Crystal record: Cs2Li2Cd2Se3S (C2)

This crystal was built from RbLiCdS2 (I-4m2; itself a constructed crystal) by replacing 75% of the S by Se in an ordered pattern, then replacing Rb by Cs.

How was it computed?
We optimised the atoms and lattice with plane-wave r2SCAN in our DFT code, keeping the symmetry. We then ran the hybrid HSE06 (our DFT code) and the hybrid HISS+SOC (our DFT code) on the result. For comparison we relaxed it with PBEsol (our DFT code).

Computing times, on virtual CPUs of a shared Intel Xeon server
Method | k-points | One run
r2SCAN (our DFT code) | 5×4×5 | 2.9 min on 2 CPUs
PBEsol (our DFT code) | 5×4×5 | 3.9 min on 1 CPU
mBEEF (VASP) | 5×4×5 | not given
r2SCAN+D3(BJ) (our DFT code) | 5×4×5 | 2.3 min on 2 CPUs
HSE06 (our DFT code) | 3×3×3 | 2.5 min on 2 CPUs
HISS+SOC (our DFT code) | 3×3×3 | 8.9 min on 6 CPUs
One run is the wall time to compute the 10-atom cell from scratch, at fixed geometry with those k-points, plus any analysis of its bands, orbitals and charges, which differs between methods.

The formation energy's elemental references include the S8 molecule. HISS is a doubly range-separated hybrid on PBE, with exact exchange only at middle range.

Where are the atoms?
The crystal is monoclinic (C2). Its primitive cell in extended XYZ format, in Å:
10
Lattice="4.3597 4.3775 0 4.3603 -4.3781 0 -2.1799 -2.1887 -7.3602" pbc="T T T"
Li 0.001 -2.149 -3.716
Li 4.359 -2.229 -3.716
Se 2.18 2.189 -2.181
Se 2.18 -2.189 -2.186
Se 4.36 0 -5.21
S 0 0 -5.082
Cs 2.18 2.189 -7.334
Cs 2.18 -2.189 -7.344
Cd 2.161 0 -3.697
Cd 2.199 -4.378 -3.697

What does the calculation predict?
Property | Method and value
Band gap (eV) | r2SCAN gives 2.34, HSE06 gives 2.75, PBEsol gives 1.78, HISS+SOC gives 3.04
Formation energy (eV/atom) | r2SCAN gives −1.258, PBEsol gives −1.072
Volume per atom (Å³) | r2SCAN gives 28.10, PBEsol gives 26.80
Mean static permittivity | r2SCAN gives 9.8, PBEsol gives 10.7
Bulk modulus (GPa) | PBEsol gives 25
Harmonic-mean electron mass (m_e) | r2SCAN gives 0.238, PBEsol gives 0.200

In r2SCAN the gap is direct; the valence edge is mainly Se p.

What is known of its stability?
At 0 K, r2SCAN finds no imaginary vibration at the zone centre.